Relaxed structures: I4/mmm Na4OI2(001) on I-4 Cu2ZnSnS4(100)

5 cells of Na4OI2(001) on 2 of Cu2ZnSnS4(100), with [120] along [001]; the film is strained by +4.9% and +4.7% in the plane and −2.4% along its normal. The learned potential PET-MAD placed the film on the substrate, for up to three pairs of terminations. DFT then relaxed up to 6 Å on each side of the interface, with the rest of the substrate held and the rest of the film rigid, and the same atoms of each slab alone.

The interface (36 Cu, 30 I, 60 Na, 15 O, 72 S, 18 Sn and 18 Zn atoms), relaxed in r2SCAN+rVV10:
249
Lattice="0 10.7689 0 -10.7916 0 0 0 0 60.48" pbc="T T F"
S -6.854 6.584 6.623
S -1.458 6.584 6.623
S -9.363 9.623 6.558
S -3.967 9.623 6.558
Sn -8.13 8.156 7.872
Sn -2.735 8.156 7.872
Zn -5.644 5.97 8.322
Zn -0.248 5.97 8.322
Cu -10.537 10.191 8.265
Cu -5.141 10.191 8.265
Cu -8.105 2.675 9.09
Cu -2.709 2.675 9.09
S -9.551 1.166 9.416
S -4.156 1.166 9.416
S -6.653 4.163 9.468
S -1.258 4.163 9.468
S -6.733 9.38 9.546
S -1.338 9.38 9.546
S -9.369 6.748 9.566
S -3.973 6.748 9.566
Cu -8.063 5.372 10.843
Cu -2.667 5.372 10.843
Cu -10.773 8.05 10.827
Cu -5.377 8.05 10.827
Zn -8.083 10.719 10.84
Zn -2.687 10.719 10.84
Sn -10.763 2.676 10.931
Sn -5.367 2.676 10.931
S -6.69 6.687 12.143
S -1.294 6.687 12.143
S -9.53 9.462 12.181
S -4.134 9.462 12.181
S -6.816 1.28 12.305
S -1.42 1.28 12.305
S -9.329 4.11 12.277
S -3.933 4.11 12.277
Cu -5.396 0 13.569
Cu 0 0 13.569
Cu -8.094 2.692 13.569
Cu -2.698 2.692 13.569
Zn -5.396 5.385 13.569
Zn 0 5.385 13.569
Sn -8.094 8.077 13.569
Sn -2.698 8.077 13.569
S -9.399 1.3 14.84
S -4.003 1.3 14.84
S -6.823 4.085 14.874
S -1.428 4.085 14.874
S -9.486 6.684 14.997
S -4.091 6.684 14.997
S -6.666 9.469 14.962
S -1.27 9.469 14.962
Zn -8.094 0 16.267
Zn -2.698 0 16.267
Sn -5.396 2.692 16.267
Sn 0 2.692 16.267
Cu -8.094 5.385 16.267
Cu -2.698 5.385 16.267
Cu -5.396 8.077 16.267
Cu 0 8.077 16.267
S -6.701 6.684 17.537
S -1.305 6.684 17.537
S -9.521 9.469 17.572
S -4.125 9.469 17.572
S -6.789 1.3 17.694
S -1.393 1.3 17.694
S -9.364 4.085 17.66
S -3.968 4.085 17.66
Cu -5.396 0 18.965
Cu 0 0 18.965
Cu -8.094 2.692 18.965
Cu -2.698 2.692 18.965
Zn -5.396 5.385 18.965
Zn 0 5.385 18.965
Sn -8.094 8.077 18.965
Sn -2.698 8.077 18.965
S -9.399 1.3 20.235
S -4.003 1.3 20.235
S -6.823 4.085 20.27
S -1.428 4.085 20.27
S -9.486 6.684 20.392
S -4.091 6.684 20.392
S -6.666 9.469 20.358
S -1.27 9.469 20.358
Zn -8.094 0 21.663
Zn -2.698 0 21.663
Sn -5.396 2.692 21.663
Sn 0 2.692 21.663
Cu -8.094 5.385 21.663
Cu -2.698 5.385 21.663
Cu -5.396 8.077 21.663
Cu 0 8.077 21.663
S -6.701 6.684 22.933
S -1.305 6.684 22.933
S -9.521 9.469 22.968
S -4.125 9.469 22.968
S -6.789 1.3 23.09
S -1.393 1.3 23.09
S -9.364 4.085 23.055
S -3.968 4.085 23.055
Cu -5.396 0 24.361
Cu 0 0 24.361
Cu -8.094 2.692 24.361
Cu -2.698 2.692 24.361
Zn -5.396 5.385 24.361
Zn 0 5.385 24.361
Sn -8.094 8.077 24.361
Sn -2.698 8.077 24.361
S -9.357 1.269 25.631
S -3.956 1.264 25.626
S -6.866 4.115 25.654
S -1.474 4.121 25.652
S -9.512 6.692 25.79
S -4.112 6.691 25.792
S -6.641 9.458 25.75
S -1.242 9.451 25.755
Sn -5.431 2.656 26.967
Sn -0.045 2.662 26.971
Cu -8.162 5.349 27.075
Cu -2.752 5.363 27.083
Cu -0.024 8.049 27.135
Cu -5.424 8.052 27.12
Zn -8.07 10.72 27.092
Zn -2.673 10.717 27.091
S -6.861 6.754 28.337
S -1.448 6.746 28.368
S -9.407 9.363 28.379
S -4.015 9.358 28.369
S -6.629 1.183 28.534
S -1.246 1.187 28.537
S -9.55 4.137 28.458
S -4.148 4.136 28.451
Cu -8.077 2.686 28.89
Cu -2.689 2.685 28.929
Zn -5.188 5.925 29.526
Zn -10.576 5.925 29.576
Cu -5.582 10.227 29.599
Cu -0.216 10.24 29.567
Sn -2.667 8.144 30.081
Sn -8.032 8.158 30.074
S -9.329 6.54 31.258
S -4.053 6.603 31.261
S -1.306 9.589 31.313
S -6.757 9.672 31.322
I -0.468 3.547 33.72
I -4.805 1.367 33.781
I -6.84 5.6 33.921
Na -1.6 0.222 34.018
Na -8.035 2.402 34.037
Na -3.685 4.644 34.034
Na -10.249 6.835 34.034
Na -5.828 8.821 33.998
I -9.236 10.017 34.026
I -2.612 7.803 34.233
Na -6.976 0.262 36.213
Na -10.219 1.382 36.228
O -8.038 2.435 36.243
Na -2.646 2.43 36.207
Na -5.857 3.486 36.22
Na -9.088 4.597 36.204
Na -8.03 7.815 36.224
O -5.892 8.896 36.237
O -1.589 0.318 36.25
O -3.695 4.553 36.253
Na -1.525 5.625 36.266
O -10.165 6.723 36.252
Na -4.804 6.72 36.275
Na -0.472 8.918 36.29
Na -3.747 10 36.255
Na -1.559 0.278 38.472
Na -8.034 2.432 38.472
Na -3.718 4.586 38.472
Na -10.193 6.74 38.472
Na -5.876 8.893 38.472
I -4.796 1.354 38.567
I -0.48 3.507 38.567
I -6.955 5.661 38.567
I -2.638 7.815 38.567
I -9.113 9.969 38.567
I -1.558 0.277 41.633
I -8.033 2.431 41.633
I -3.716 4.585 41.633
I -10.191 6.739 41.633
I -5.874 8.893 41.633
Na -4.796 1.355 41.728
Na -0.48 3.509 41.728
Na -6.955 5.662 41.728
Na -2.638 7.816 41.728
Na -9.113 9.97 41.728
Na -6.953 0.276 43.944
Na -10.196 1.355 43.943
O -4.796 1.355 43.943
Na -2.636 2.43 43.944
Na -5.879 3.508 43.943
O -0.48 3.509 43.943
Na -9.111 4.584 43.944
O -6.955 5.663 43.943
Na -1.562 5.662 43.943
Na -4.794 6.738 43.944
Na -8.037 7.816 43.943
O -2.638 7.817 43.943
Na -0.478 8.892 43.944
O -9.113 9.971 43.943
Na -3.721 9.97 43.943
Na -4.797 1.355 46.159
Na -0.48 3.509 46.159
Na -6.955 5.663 46.159
Na -2.638 7.816 46.159
Na -9.113 9.97 46.159
I -1.559 0.277 46.254
I -8.034 2.43 46.254
I -3.717 4.584 46.254
I -10.192 6.738 46.254
I -5.875 8.892 46.254
I -4.795 1.354 49.319
I -0.479 3.508 49.319
I -6.954 5.662 49.319
I -2.637 7.816 49.319
I -9.112 9.969 49.319
Na -1.559 0.278 49.415
Na -8.034 2.432 49.415
Na -3.717 4.585 49.415
Na -10.192 6.739 49.415
Na -5.876 8.893 49.415
Na -6.949 0.281 51.626
O -1.555 0.28 51.627
Na -10.19 1.355 51.624
O -8.03 2.434 51.627
Na -2.632 2.435 51.626
Na -5.874 3.508 51.624
Na -9.107 4.589 51.626
O -3.713 4.588 51.627
Na -1.557 5.662 51.624
O -10.188 6.742 51.627
Na -4.79 6.742 51.626
Na -8.032 7.816 51.624
O -5.872 8.895 51.627
Na -0.474 8.896 51.626
Na -3.715 9.97 51.624
Na -1.557 0.274 53.824
Na -8.032 2.428 53.824
Na -3.715 4.581 53.824
Na -10.19 6.735 53.824
Na -5.873 8.889 53.824
I -4.8 1.351 53.956
I -0.483 3.505 53.956
I -6.958 5.659 53.956
I -2.641 7.813 53.956
I -9.116 9.967 53.956

The strained slab of I4/mmm Na4OI2(001) alone (30 I, 60 Na and 15 O atoms), relaxed in r2SCAN+rVV10:
105
Lattice="0 10.7689 0 -10.7916 0 0 0 0 33.6" pbc="T T F"
I -4.794 1.348 6.787
I -0.477 3.502 6.787
I -6.952 5.655 6.787
I -2.636 7.809 6.787
I -9.111 9.963 6.787
Na -1.557 0.272 6.919
Na -8.032 2.426 6.919
Na -3.715 4.58 6.919
Na -10.19 6.734 6.919
Na -5.873 8.887 6.919
Na -6.955 0.273 9.121
O -1.557 0.275 9.117
Na -10.188 1.35 9.121
O -8.032 2.429 9.117
Na -2.639 2.427 9.121
Na -5.871 3.504 9.121
Na -9.114 4.581 9.121
O -3.715 4.582 9.117
Na -1.554 5.658 9.121
O -10.19 6.736 9.117
Na -4.797 6.735 9.121
Na -8.029 7.812 9.121
O -5.873 8.89 9.117
Na -0.48 8.889 9.121
Na -3.713 9.965 9.121
Na -1.557 0.274 11.329
Na -8.032 2.428 11.329
Na -3.715 4.582 11.329
Na -10.19 6.735 11.329
Na -5.874 8.889 11.329
I -4.794 1.349 11.424
I -0.477 3.503 11.424
I -6.952 5.657 11.424
I -2.636 7.811 11.424
I -9.111 9.964 11.424
I -1.556 0.273 14.489
I -8.03 2.427 14.489
I -3.714 4.581 14.489
I -10.189 6.735 14.489
I -5.872 8.888 14.489
Na -4.794 1.351 14.584
Na -0.478 3.504 14.584
Na -6.953 5.658 14.584
Na -2.636 7.812 14.584
Na -9.111 9.966 14.584
Na -6.951 0.272 16.8
Na -10.193 1.351 16.799
O -4.794 1.351 16.8
Na -2.634 2.426 16.8
Na -5.877 3.504 16.799
O -0.478 3.505 16.8
Na -9.109 4.58 16.8
O -6.953 5.659 16.8
Na -1.56 5.658 16.799
Na -4.792 6.734 16.8
Na -8.035 7.812 16.799
O -2.636 7.813 16.8
Na -0.476 8.887 16.8
O -9.111 9.966 16.8
Na -3.719 9.966 16.799
Na -4.795 1.351 19.016
Na -0.478 3.505 19.016
Na -6.953 5.659 19.016
Na -2.636 7.812 19.016
Na -9.111 9.966 19.016
I -1.557 0.272 19.111
I -8.032 2.426 19.111
I -3.715 4.58 19.111
I -10.19 6.734 19.111
I -5.873 8.888 19.111
I -4.793 1.35 22.176
I -0.476 3.504 22.176
I -6.951 5.658 22.176
I -2.635 7.811 22.176
I -9.11 9.965 22.176
Na -1.557 0.274 22.271
Na -8.032 2.428 22.271
Na -3.715 4.581 22.271
Na -10.19 6.735 22.271
Na -5.873 8.889 22.271
Na -6.947 0.277 24.483
O -1.553 0.276 24.484
Na -10.188 1.35 24.48
O -8.028 2.43 24.484
Na -2.63 2.431 24.483
Na -5.872 3.504 24.48
Na -9.105 4.585 24.483
O -3.711 4.584 24.484
Na -1.555 5.658 24.48
O -10.186 6.737 24.484
Na -4.788 6.738 24.483
Na -8.03 7.812 24.48
O -5.87 8.891 24.484
Na -0.472 8.892 24.483
Na -3.713 9.966 24.48
Na -1.554 0.27 26.681
Na -8.029 2.423 26.681
Na -3.713 4.577 26.681
Na -10.188 6.731 26.681
Na -5.871 8.885 26.681
I -4.797 1.347 26.813
I -0.481 3.501 26.813
I -6.956 5.655 26.813
I -2.639 7.809 26.813
I -9.114 9.962 26.813

The interface (36 Cu, 30 I, 60 Na, 15 O, 72 S, 18 Sn and 18 Zn atoms), relaxed in r2SCAN+rVV10:
249
Lattice="0 10.7689 0 -10.7916 0 0 0 0 60.48" pbc="T T F"
S -8.949 4.797 6.886
S -3.553 4.797 6.886
S -7.422 6.274 6.99
S -2.027 6.274 6.99
Sn -8.668 8.341 8.1
Sn -3.272 8.341 8.1
Zn -5.405 5.524 8.276
Zn -0.009 5.524 8.276
Cu -8.528 3.329 8.475
Cu -3.132 3.329 8.475
Cu -10.445 10.395 8.865
Cu -5.049 10.395 8.865
S -9.293 1.409 9.408
S -3.897 1.409 9.408
S -6.723 4.079 9.561
S -1.327 4.079 9.561
S -6.783 9.297 9.573
S -1.387 9.297 9.573
S -9.54 6.74 9.784
S -4.144 6.74 9.784
Cu -8.086 5.37 10.879
Cu -2.69 5.37 10.879
Zn -8.018 10.751 10.872
Zn -2.622 10.751 10.872
Sn -10.755 2.68 10.964
Sn -5.36 2.68 10.964
Cu -5.447 8.118 11.026
Cu -0.051 8.118 11.026
S -6.726 6.667 12.231
S -1.33 6.667 12.231
S -9.498 9.521 12.241
S -4.102 9.521 12.241
S -9.333 4.083 12.339
S -3.938 4.083 12.339
S -6.78 1.289 12.357
S -1.385 1.289 12.357
Cu -5.396 0 13.636
Cu 0 0 13.636
Cu -8.094 2.692 13.636
Cu -2.698 2.692 13.636
Zn -5.396 5.385 13.636
Zn 0 5.385 13.636
Sn -8.094 8.077 13.636
Sn -2.698 8.077 13.636
S -9.399 1.3 14.907
S -4.003 1.3 14.907
S -6.823 4.085 14.941
S -1.428 4.085 14.941
S -6.666 9.469 15.029
S -1.27 9.469 15.029
S -9.486 6.684 15.064
S -4.091 6.684 15.064
Zn -8.094 0 16.334
Zn -2.698 0 16.334
Sn -5.396 2.692 16.334
Sn 0 2.692 16.334
Cu -8.094 5.385 16.334
Cu -2.698 5.385 16.334
Cu -5.396 8.077 16.334
Cu 0 8.077 16.334
S -6.701 6.684 17.605
S -1.305 6.684 17.605
S -9.521 9.469 17.639
S -4.125 9.469 17.639
S -9.364 4.085 17.727
S -3.968 4.085 17.727
S -6.789 1.3 17.762
S -1.393 1.3 17.762
Cu -5.396 0 19.032
Cu 0 0 19.032
Cu -8.094 2.692 19.032
Cu -2.698 2.692 19.032
Zn -5.396 5.385 19.032
Zn 0 5.385 19.032
Sn -8.094 8.077 19.032
Sn -2.698 8.077 19.032
S -9.399 1.3 20.302
S -4.003 1.3 20.302
S -6.823 4.085 20.337
S -1.428 4.085 20.337
S -6.666 9.469 20.425
S -1.27 9.469 20.425
S -9.486 6.684 20.459
S -4.091 6.684 20.459
Zn -8.094 0 21.73
Zn -2.698 0 21.73
Sn -5.396 2.692 21.73
Sn 0 2.692 21.73
Cu -8.094 5.385 21.73
Cu -2.698 5.385 21.73
Cu -5.396 8.077 21.73
Cu 0 8.077 21.73
S -6.701 6.684 23
S -1.305 6.684 23
S -9.521 9.469 23.035
S -4.125 9.469 23.035
S -9.364 4.085 23.123
S -3.968 4.085 23.123
S -6.789 1.3 23.157
S -1.393 1.3 23.157
Cu -5.396 0 24.428
Cu 0 0 24.428
Cu -8.094 2.692 24.428
Cu -2.698 2.692 24.428
Zn -5.396 5.385 24.428
Zn 0 5.385 24.428
Sn -8.094 8.077 24.428
Sn -2.698 8.077 24.428
S -9.438 1.336 25.68
S -4.03 1.33 25.681
S -6.803 4.061 25.748
S -1.416 4.066 25.725
S -9.461 6.664 25.847
S -4.09 6.686 25.839
S -6.673 9.484 25.808
S -1.286 9.495 25.813
Zn -8.175 0.009 27.096
Zn -2.799 0.003 27.123
Cu -2.684 5.428 27.105
Cu -5.422 8.06 27.124
Cu -0.001 8.076 27.097
Sn -10.786 2.706 27.186
Sn -5.349 2.716 27.201
Cu -8.083 5.377 27.172
S -1.272 6.686 28.315
S -6.642 6.642 28.358
S -9.465 9.403 28.372
S -4.093 9.396 28.39
S -3.861 4.133 28.532
S -6.867 1.315 28.567
S -1.48 1.314 28.612
S -9.364 4.115 28.568
Cu -5.943 10.199 29.277
Cu -0.529 10.184 29.256
Cu -7.638 3.202 29.596
Cu -2.207 3.176 29.692
Zn -10.709 5.635 29.924
Sn -7.687 8.361 29.917
Sn -2.283 8.382 29.918
Zn -5.245 5.598 29.957
S -6.381 3.985 31.101
S -9.244 6.932 31.085
S -1.397 4.431 31.187
S -3.853 6.988 31.156
I -3.549 1.724 33.543
I -7.878 10.424 33.538
Na -6.772 2.905 33.632
I -9.939 3.835 33.646
Na -2.654 5.21 33.559
Na -4.613 9.19 33.628
Na -0.323 0.75 33.678
Na -8.934 7.17 33.728
I -1.354 8.366 33.703
I -5.852 6.167 33.927
Na -5.703 0.717 35.81
Na -1.412 2.913 35.809
Na -0.348 6.11 35.846
O -0.318 0.744 35.919
Na -8.935 1.768 35.882
O -6.797 2.854 35.911
Na -4.629 3.945 35.866
Na -7.903 5.018 35.941
O -2.495 5.055 35.876
Na -3.557 7.211 35.927
Na -6.833 8.321 35.925
Na -10.047 9.355 35.886
O -4.648 9.351 35.907
Na -2.494 10.446 35.865
O -8.997 7.199 35.952
Na -0.335 0.734 38.142
Na -6.809 2.887 38.142
Na -2.493 5.041 38.142
Na -8.968 7.195 38.142
Na -4.651 9.349 38.142
I -3.572 1.809 38.237
I -10.046 3.963 38.237
I -5.73 6.117 38.237
I -1.413 8.27 38.237
I -7.888 10.424 38.237
I -0.333 0.733 41.302
I -6.808 2.886 41.302
I -2.491 5.04 41.302
I -8.966 7.194 41.302
I -4.65 9.348 41.302
Na -3.572 1.81 41.397
Na -10.047 3.964 41.397
Na -5.73 6.118 41.397
Na -1.413 8.272 41.397
Na -7.888 10.425 41.397
Na -5.728 0.732 43.613
Na -8.971 1.81 43.612
O -3.572 1.811 43.613
Na -1.411 2.886 43.613
O -10.047 3.965 43.613
Na -4.654 3.964 43.612
Na -7.886 5.039 43.613
O -5.73 6.118 43.613
Na -0.338 6.118 43.612
Na -3.57 7.193 43.613
Na -6.813 8.271 43.612
O -1.414 8.272 43.613
Na -10.045 9.347 43.613
O -7.889 10.426 43.613
Na -2.496 10.425 43.612
Na -3.572 1.81 45.829
Na -10.047 3.964 45.829
Na -5.73 6.118 45.829
Na -1.414 8.272 45.829
Na -7.889 10.426 45.829
I -0.334 0.732 45.924
I -6.809 2.886 45.924
I -2.492 5.04 45.924
I -8.967 7.193 45.924
I -4.651 9.347 45.924
I -3.571 1.81 48.989
I -10.046 3.963 48.989
I -5.729 6.117 48.989
I -1.412 8.271 48.989
I -7.887 10.425 48.989
Na -0.334 0.733 49.084
Na -6.809 2.887 49.084
Na -2.493 5.041 49.084
Na -8.968 7.195 49.084
Na -4.651 9.349 49.084
Na -5.724 0.737 51.296
O -0.33 0.736 51.297
Na -8.966 1.81 51.294
O -6.805 2.889 51.297
Na -1.407 2.89 51.296
Na -4.649 3.964 51.294
Na -7.882 5.044 51.296
O -2.489 5.043 51.297
Na -0.332 6.118 51.294
O -8.964 7.197 51.297
Na -3.566 7.198 51.296
Na -6.807 8.271 51.294
Na -10.041 9.352 51.296
O -4.647 9.351 51.297
Na -2.491 10.425 51.294
Na -0.332 0.729 53.494
Na -6.807 2.883 53.494
Na -2.49 5.037 53.494
Na -8.965 7.19 53.494
Na -4.649 9.344 53.494
I -3.575 1.807 53.626
I -10.05 3.961 53.626
I -5.733 6.114 53.626
I -1.417 8.268 53.626
I -7.891 10.422 53.626
